Relaxed structures: ZnTe/Zn0.5Cd0.3125Mg0.1875Te on Zn0.5Cd0.3125Mg0.1875Te(001)

Each layer is strained to the substrate's lattice, and an alloy is one quasirandom cell.

Bulk ZnTe, strained in its (001) plane (ZnTe), relaxed in r2SCAN+rVV10:
{"group": "I-4m2", "cell": {"a": 4.45, "c": 5.849}, "sites": [["Te", "2d", 0, 0.5, 0.75], ["Zn", "2a", 0, 0, 0]]}

Bulk Zn0.5Cd0.3125Mg0.1875Te, strained in its (001) plane (5 Cd, 3 Mg, 16 Te and 8 Zn atoms), relaxed in r2SCAN+rVV10:
32
Lattice="8.8996 0 0 0 8.8996 0 0 0 12.5725" pbc="T T T"
Cd 4.484 0.033 0.74
Zn 8.85 0.039 0.73
Cd 4.499 4.414 0.727
Cd 8.857 4.428 0.725
Te 2.107 8.861 2.253
Te 6.782 0.075 2.376
Te 2.23 4.48 2.375
Te 6.678 4.364 2.503
Cd 2.185 2.179 3.977
Zn 6.721 2.176 3.981
Mg 2.186 6.706 4.007
Mg 6.712 6.704 4.006
Te 4.558 2.121 5.502
Te 8.793 2.221 5.622
Te 4.449 6.795 5.593
Te 8.895 6.669 5.71
Zn 4.493 0.046 7.125
Zn 8.871 0.029 7.126
Cd 4.476 4.424 7.126
Zn 8.851 4.414 7.132
Te 2.23 0.088 8.54
Te 6.683 0.007 8.64
Te 2.107 4.358 8.658
Te 6.776 4.453 8.756
Mg 2.199 6.71 10.143
Zn 2.179 2.18 10.151
Zn 6.713 2.19 10.16
Zn 6.724 6.721 10.161
Te 4.446 2.22 11.55
Te 4.541 6.675 11.633
Te 8.895 2.123 11.677
Te 8.824 6.792 11.755

A superlattice of the two layers (9 Cd, 5 Mg, 48 Te and 34 Zn atoms), relaxed in r2SCAN:
96
Lattice="8.8996 0 0 0 8.8996 0 0 0 36.4048" pbc="T T T"
Zn 4.468 0.006 0.738
Zn 4.466 4.442 0.72
Zn 8.888 4.446 0.742
Zn 8.892 0.009 0.773
Te 2.237 0.017 2.192
Te 6.672 0 2.226
Te 2.234 4.434 2.174
Te 6.67 4.452 2.209
Zn 2.23 6.673 3.627
Zn 2.229 2.229 3.659
Zn 6.673 2.229 3.664
Zn 6.674 6.673 3.667
Te 0.003 2.228 5.111
Te 4.449 2.229 5.116
Te 0.012 6.674 5.101
Te 4.442 6.674 5.106
Zn 0.003 -0.001 6.561
Zn 4.448 0 6.561
Zn 0.003 4.453 6.562
Zn 4.448 4.453 6.563
Te 2.226 0.001 8.021
Te 6.674 0 8.017
Te 2.225 4.452 8.019
Te 6.675 4.453 8.015
Zn 2.226 2.228 9.473
Zn 6.673 2.228 9.473
Zn 2.226 6.674 9.473
Zn 6.673 6.675 9.474
Te 0.001 2.229 10.923
Te 4.447 2.233 10.934
Te 0 6.674 10.921
Te 4.448 6.67 10.932
Zn 0 0.001 12.37
Zn 4.445 0.001 12.378
Zn 4.444 4.452 12.402
Zn 8.898 4.452 12.378
Te 6.675 0.001 13.813
Te 6.688 4.451 13.844
Te 2.218 8.897 13.828
Te 2.203 4.458 13.857
Zn 2.198 2.218 15.287
Zn 6.684 2.214 15.279
Zn 2.194 6.689 15.311
Zn 6.684 6.687 15.281
Te 4.446 2.225 16.687
Te 4.457 6.673 16.706
Te 8.886 2.144 16.762
Te 8.87 6.77 16.783
Zn 8.856 0.024 18.334
Cd 4.469 0.012 18.398
Cd 4.484 4.436 18.396
Cd 8.867 4.447 18.374
Te 2.09 8.857 19.885
Te 6.792 0.059 19.986
Te 2.222 4.487 20.033
Te 6.682 4.372 20.133
Cd 2.183 2.173 21.596
Zn 6.725 2.17 21.584
Mg 2.178 6.719 21.627
Mg 6.714 6.707 21.615
Te 4.562 2.117 23.1
Te 8.792 2.207 23.227
Te 4.451 6.794 23.182
Te 8.892 6.658 23.307
Zn 4.493 0.04 24.709
Zn 8.876 0.01 24.714
Cd 4.477 4.425 24.711
Zn 8.857 4.403 24.72
Te 2.233 0.072 26.124
Te 2.11 4.363 26.243
Te 6.685 8.898 26.212
Te 6.78 4.449 26.332
Zn 2.182 2.173 27.711
Zn 6.717 2.18 27.717
Mg 2.191 6.706 27.728
Zn 6.722 6.718 27.725
Te 4.451 2.213 29.099
Te 8.897 2.116 29.234
Te 4.54 6.674 29.188
Te 8.817 6.802 29.322
Cd 4.51 4.407 30.836
Cd 8.858 4.428 30.837
Cd 4.49 0.032 30.856
Zn 8.849 0.047 30.872
Te 2.123 8.873 32.372
Te 6.769 0.089 32.51
Te 2.236 4.483 32.464
Te 6.682 4.353 32.608
Cd 2.218 2.198 34.076
Zn 6.701 2.19 34.12
Mg 2.211 6.704 34.076
Mg 6.693 6.695 34.077
Te 4.545 2.21 35.662
Te 8.82 2.217 35.7
Te 0.002 6.686 35.726
Te 4.453 6.688 35.69
